Relaxed structures from a DFT study of the etch step CH3F(g) → CH3 (on 2 Cu) + F (on 2 Cu) (CH3F breaking its C-F bond) on bare Cu(100)

They can include metastable forms and reference structures, such as a clean host or a free molecule. Learned potentials proposed many of the starting structures, and made any amorphous part.

A slab (Cu64), relaxed in r2SCAN+rVV10 with the first 32 atoms held:
64
Lattice="10.07 0 0 0 10.07 0 0 0 22.5" pbc="T T F"
Cu 1.259 1.259 6
Cu 3.776 1.259 6
Cu 6.294 1.259 6
Cu 8.811 1.259 6
Cu 1.259 3.776 6
Cu 3.776 3.776 6
Cu 6.294 3.776 6
Cu 8.811 3.776 6
Cu 1.259 6.294 6
Cu 3.776 6.294 6
Cu 6.294 6.294 6
Cu 8.811 6.294 6
Cu 1.259 8.811 6
Cu 3.776 8.811 6
Cu 6.294 8.811 6
Cu 8.811 8.811 6
Cu 0 0 7.78
Cu 2.518 0 7.78
Cu 5.035 0 7.78
Cu 7.552 0 7.78
Cu 0 2.518 7.78
Cu 2.518 2.518 7.78
Cu 5.035 2.518 7.78
Cu 7.552 2.518 7.78
Cu 0 5.035 7.78
Cu 2.518 5.035 7.78
Cu 5.035 5.035 7.78
Cu 7.552 5.035 7.78
Cu 0 7.552 7.78
Cu 2.518 7.552 7.78
Cu 5.035 7.552 7.78
Cu 7.552 7.552 7.78
Cu 1.258 1.26 9.576
Cu 3.778 1.258 9.577
Cu 6.294 1.258 9.577
Cu 8.812 1.259 9.578
Cu 1.259 3.777 9.577
Cu 3.776 3.776 9.578
Cu 6.295 3.776 9.578
Cu 8.812 3.776 9.578
Cu 1.258 6.294 9.577
Cu 3.777 6.293 9.578
Cu 6.294 6.294 9.577
Cu 8.812 6.294 9.578
Cu 1.259 8.811 9.578
Cu 3.775 8.81 9.578
Cu 6.293 8.812 9.577
Cu 8.811 8.811 9.578
Cu 0.001 0.001 11.315
Cu 2.517 0 11.313
Cu 7.553 0 11.312
Cu 0.001 2.518 11.313
Cu 2.517 2.516 11.315
Cu 5.035 2.516 11.314
Cu 7.553 2.518 11.314
Cu 0.002 5.036 11.312
Cu 2.519 5.033 11.313
Cu 5.037 5.035 11.315
Cu 7.555 5.036 11.314
Cu 2.516 7.552 11.313
Cu 5.034 7.552 11.313
Cu 7.551 7.554 11.314
Cu 10.068 7.553 11.313
Cu 5.035 10.069 11.315

A slab (CCu64FH3), relaxed in r2SCAN+rVV10 with the first 32 atoms held:
69
Lattice="10.07 0 0 0 10.07 0 0 0 22.5" pbc="T T F"
Cu 1.259 1.259 6
Cu 3.776 1.259 6
Cu 6.294 1.259 6
Cu 8.811 1.259 6
Cu 1.259 3.776 6
Cu 3.776 3.776 6
Cu 6.294 3.776 6
Cu 8.811 3.776 6
Cu 1.259 6.294 6
Cu 3.776 6.294 6
Cu 6.294 6.294 6
Cu 8.811 6.294 6
Cu 1.259 8.811 6
Cu 3.776 8.811 6
Cu 6.294 8.811 6
Cu 8.811 8.811 6
Cu 0 0 7.78
Cu 2.518 0 7.78
Cu 5.035 0 7.78
Cu 7.552 0 7.78
Cu 0 2.518 7.78
Cu 2.518 2.518 7.78
Cu 5.035 2.518 7.78
Cu 7.552 2.518 7.78
Cu 0 5.035 7.78
Cu 2.518 5.035 7.78
Cu 5.035 5.035 7.78
Cu 7.552 5.035 7.78
Cu 0 7.552 7.78
Cu 2.518 7.552 7.78
Cu 5.035 7.552 7.78
Cu 7.552 7.552 7.78
Cu 1.257 1.257 9.578
Cu 3.775 1.259 9.575
Cu 6.296 1.259 9.575
Cu 8.812 1.257 9.578
Cu 1.259 3.775 9.575
Cu 3.781 3.781 9.588
Cu 6.288 3.78 9.587
Cu 8.812 3.773 9.572
Cu 1.259 6.296 9.575
Cu 3.78 6.288 9.586
Cu 6.288 6.288 9.585
Cu 8.813 6.296 9.572
Cu 1.257 8.812 9.578
Cu 3.773 8.813 9.572
Cu 6.297 8.813 9.572
Cu 8.813 8.813 9.577
Cu 0 0 11.317
Cu 2.519 0 11.314
Cu 0 2.519 11.314
Cu 2.517 2.517 11.311
Cu 5.036 2.501 11.31
Cu 7.554 2.518 11.311
Cu 2.5 5.036 11.31
Cu 7.57 5.035 11.302
Cu 10.068 5.035 11.313
Cu -0.001 7.551 11.315
Cu 2.518 7.554 11.311
Cu 5.035 7.571 11.301
Cu 7.553 7.552 11.307
Cu 5.035 10.068 11.313
Cu 7.551 10.069 11.315
Cu 5.035 5.035 11.357
F 4.998 5.007 13.733
H 6.856 5.701 14.164
H 5.54 6.916 14.162
C 5.821 5.9 14.444
H 5.656 5.723 15.505
